Relaxed structures from a DFT study of a Si dangling bond (backed by two Ge and one O) near the interface of HfO2/SiO2 on Si0.75Ge0.25(001) strained to Si

They can include metastable forms and reference structures, such as a clean host or a free molecule. Learned potentials proposed many of the starting structures, and made any amorphous part.

A reaction's end (Ge22H4Hf33O130Si100, charge -1, net moment 1 μB), relaxed in HSE06:
289
Lattice="10.8885 0 0 0 10.8885 0 1.0626 -0.3853 38.1647" pbc="T T T"
O 2.828 2.77 0.086
O 8.299 8.125 0.143
Si 9.455 9.262 0.234
Si 4.033 3.866 0.252
Si 1.97 7.072 0.327
Si 1.561 1.788 0.359
H 3.791 10.597 0.365
Si 7.486 1.798 0.524
Si 9.107 3.567 0.523
Si 7.176 6.99 0.452
Si 0.208 8.109 1.52
Ge 2.763 0.13 1.631
Si 5.664 2.779 1.63
Ge 5.506 8.218 1.572
Si 8.498 0.045 1.657
Si 3.062 5.52 1.654
Ge 10.924 2.775 1.801
Ge 8.281 5.389 1.762
Si 4.303 1.399 2.985
Ge 1.552 4.223 3.016
Si 9.791 6.776 2.992
Si 1.523 9.456 2.973
Ge 6.979 9.594 2.952
Si 4.353 6.81 3.108
Si 9.766 1.272 3.191
Si 6.908 4.079 3.161
Ge 8.378 8.156 4.346
Si 5.612 0.032 4.381
Ge 2.917 2.745 4.381
Si 8.344 2.696 4.43
Si 2.926 8.172 4.378
Si 0.19 5.506 4.454
Si 5.645 5.475 4.517
Si 0.285 10.826 4.455
Si 1.581 1.356 5.812
Si 6.97 1.36 5.757
Si 4.259 4.113 5.794
Si 9.725 4.087 5.785
Si 7.03 6.825 5.832
Si 1.561 6.85 5.762
Si 4.279 9.546 5.773
Si 9.747 9.512 5.758
Ge 8.359 -0.003 7.12
Ge 5.607 2.713 7.138
Si 2.962 0.042 7.162
Si 0.201 2.722 7.15
Ge 2.901 5.482 7.162
Si 8.405 5.472 7.162
Ge 11.062 8.145 7.163
Si 5.649 8.19 7.157
Si 9.735 1.362 8.515
Si 1.535 4.098 8.536
Ge 6.994 4.119 8.532
Si 4.317 6.817 8.539
Si 7.005 9.53 8.546
Ge 1.563 9.567 8.536
Si 4.291 1.365 8.582
Si 9.722 6.791 8.59
Si 5.693 0.022 9.912
Si 11.029 0.001 9.893
Ge 8.355 2.69 9.931
Si 2.944 2.79 9.88
Si 11.093 5.442 9.928
Si 5.625 5.468 9.926
Ge 2.961 8.17 9.942
Si 8.358 8.18 9.921
Si 1.547 1.394 11.109
Si 4.305 4.111 11.337
Si 9.7 4.11 11.263
Si 1.556 6.799 11.31
Si 6.979 6.827 11.262
Si 9.691 9.541 11.331
Si 4.378 9.557 11.269
Si 6.996 1.333 11.38
Ge 2.957 0.105 12.477
Ge 11.051 2.653 12.52
Si 5.654 2.726 12.731
Si 2.979 5.533 12.678
Ge 8.33 5.473 12.659
Ge 5.681 8.183 12.726
Si 11.089 8.175 12.652
Si 8.334 -0.03 12.772
Si 1.642 9.59 13.844
Ge 1.562 4.069 13.857
Si 4.283 1.327 14.048
Si 9.763 1.311 14.042
Si 9.736 6.845 14.049
Si 6.98 4.099 14.124
Si 4.237 6.904 14.167
Ge 7.034 9.514 14.324
Si 2.636 2.494 15.201
Si 10.904 5.203 15.194
Si 0.547 0.173 15.263
Si 8.701 2.966 15.285
Si 3.258 8.768 15.315
Si 5.848 5.75 15.42
Si 5.05 10.41 15.36
Si 8.25 7.825 15.603
O 1.565 1.37 15.714
O 9.803 4.097 15.77
O 7.065 6.741 15.874
H 0.767 5.809 16.314
O 8.159 2.207 16.636
O 3.056 3.283 16.563
O 11.193 10.249 16.68
H 5.285 -0.054 16.771
O 2.482 8.657 16.799
O 5.144 5.378 16.851
O 8.897 8.06 17.11
Si 1.281 9.367 17.642
Si 7.866 2.708 18.138
Si 2.589 3.377 18.099
O 6.469 3.521 18.086
O 1.071 3.98 18.23
O 10.046 5.915 18.174
Si 5.316 4.637 18.259
Si 9.796 7.505 18.341
O 11.225 8.258 18.354
O 9.226 3.471 18.63
O 2.665 1.909 18.748
O 3.825 4.213 18.769
Si 10.504 4.485 18.793
O 1.958 10.265 18.814
O 7.499 1.479 19.103
O 5.937 5.562 19.443
Si 2.051 0.75 19.662
O 9.033 7.754 19.786
O 11.435 1.248 20.044
O 6.659 10.074 20.134
Si 7.529 0.545 20.402
O 10.712 4.702 20.373
O 9.114 0.239 20.638
O 2.909 0.573 21.018
Si 6.371 5.18 20.954
Si 10.385 1.019 21.22
O 7.811 4.53 21.251
Si 9.195 7.98 21.381
Hf 5.992 8.788 21.447
O 5.265 4.16 21.595
O 6.362 6.65 21.662
O 7.049 1.216 21.784
O 3.237 5.762 21.836
O 10.345 8.939 21.8
Hf 9.705 4.455 21.979
O 4.149 8.228 22.049
O 10.029 2.403 22.064
O 9.311 6.564 22.226
O 7.842 8.544 22.194
O 2.841 3.149 22.331
O 1.553 7.708 22.319
Si 3.876 4.37 22.354
O 11.051 0.276 22.5
Si 3.012 7.191 22.538
O 5.419 10.247 22.736
Hf 3.121 1.036 22.922
O 11.267 4.798 23.313
Hf 0.696 9.236 23.3
O 2.596 9.961 23.447
Hf 7.568 6.624 23.48
Hf 6.571 0.846 23.675
O 4.877 1.924 23.729
O 1.581 1.82 23.886
O 3.832 4.598 24.01
O 6.461 5.002 23.991
Hf 10.432 1.543 24.113
O 8.845 4.86 24.11
O 8.4 1.978 24.163
O 3.343 7.21 24.21
O 5.874 7.6 24.212
Hf 1.836 3.829 24.34
Hf 4.443 9.192 24.289
O 11.454 7.827 24.829
Hf 10.415 6.03 24.89
O 8.716 7.432 24.942
O 10.637 10.612 24.901
O 6.217 10.153 25.054
O 3.708 0.323 25.241
Hf 7.49 3.603 25.18
Hf 5.035 5.912 25.156
O 10.999 3.058 25.425
O 1.367 5.482 25.617
O 6.565 1.675 25.681
Hf 4.528 2.178 25.867
O 2.707 3.004 26.056
O 5.576 4.001 26.096
Hf 2.15 7.312 26.177
O 3.704 8.768 26.19
O 6.69 6.264 26.496
O 3.746 6.019 26.672
O 8.606 9.761 26.684
O 9.781 5.995 26.768
Hf 6.823 -0.248 26.915
Hf 8.297 7.573 26.945
O 1.457 0.766 27.025
O 1.279 9.116 27.041
Hf 10.525 10.423 26.958
O 7.979 3.749 27.074
Hf 3.018 10.462 27.082
O 9.927 1.45 27.212
Hf 0.934 2.704 27.329
O 4.691 0.895 27.513
O 6.498 8.825 27.728
Hf 6.507 4.913 28.064
O 1.94 6.896 28.232
O 9.971 7.928 28.185
O 7.257 1.138 28.342
O 10.382 3.91 28.362
Hf 8.869 2.494 28.549
O 2.238 3.779 28.484
O 4.906 3.681 28.639
Hf 3.376 5.462 28.662
O 8.022 6.17 28.708
Hf 9.954 5.853 28.915
O 5.213 6.396 29.01
O 2.772 9.711 29.046
O 10.62 10.322 29.035
Hf 0.828 8.503 29.147
Hf 5.592 1.877 29.372
O 0.917 1.864 29.522
O 7.297 3.462 29.575
Hf 5.763 8.333 29.561
O 5.404 10.488 29.82
O 3.725 1.506 30.059
O 11.065 6.928 30.274
O 9.266 1.865 30.431
Hf 2.35 2.967 30.372
O 2.888 5.1 30.54
O 7.374 8.205 30.54
Hf 3.61 10.365 30.698
Hf 10.89 0.478 30.752
O 9.543 4.644 30.916
O 4.416 8.484 31.068
O 0.894 9.35 31.052
O 5.849 2.494 31.408
Hf 7.926 3.237 31.572
O 1.941 0.839 31.764
O 1.059 3.678 31.83
Si 10.579 4.488 32.135
Si 7.714 8.397 32.107
O 3.507 3.382 32.224
O 7.07 4.916 32.255
Hf 11.163 7.859 32.324
O 9.877 0.092 32.441
O 2.402 7.209 32.431
O 9.175 7.837 32.353
O 7.47 9.942 32.48
Hf 2.517 5.183 32.633
Si 4.825 2.592 32.681
O 7.81 1.693 32.785
O 11.242 5.804 32.778
O 6.511 7.581 32.923
O 3.204 9.832 32.866
O 4.245 1.108 33.025
Si 8.409 0.238 33.095
O 4.732 5.95 33.113
Hf 4.058 7.949 33.149
Si 2.736 0.467 33.158
O 9.761 3.58 33.236
Si 6.381 5.933 33.269
O 5.421 3.299 34.018
O 11.177 8.699 34.111
O 1.912 0.777 34.469
O 2.444 5.195 34.586
O 8.258 0.054 34.711
O 7.181 5.833 34.68
Si 9.973 3.418 34.904
O 3.414 7.598 34.989
O 11.504 2.876 35.226
O 8.787 2.476 35.416
O 9.616 4.891 35.44
O 9.257 7.44 35.412
O 3.479 2.518 35.484
Si 1.946 1.948 35.605
Si 5.104 2.776 35.552
Si 2.44 6.436 35.622
Si 10.747 8.117 35.551
Si 7.798 1.218 35.734
O 6.19 1.552 35.661
Si 8.476 6.044 35.656
O 11.821 6.958 35.884
O 5.434 3.764 36.8
O 10.807 9.183 36.796
O 1.849 1.26 37.06
O 2.86 5.87 37.081
O 7.863 5.968 37.146
O 8.111 0.767 37.235
H 10.669 3.591 37.36
Si 5.341 8.779 37.827
O 3.898 7.994 38.054
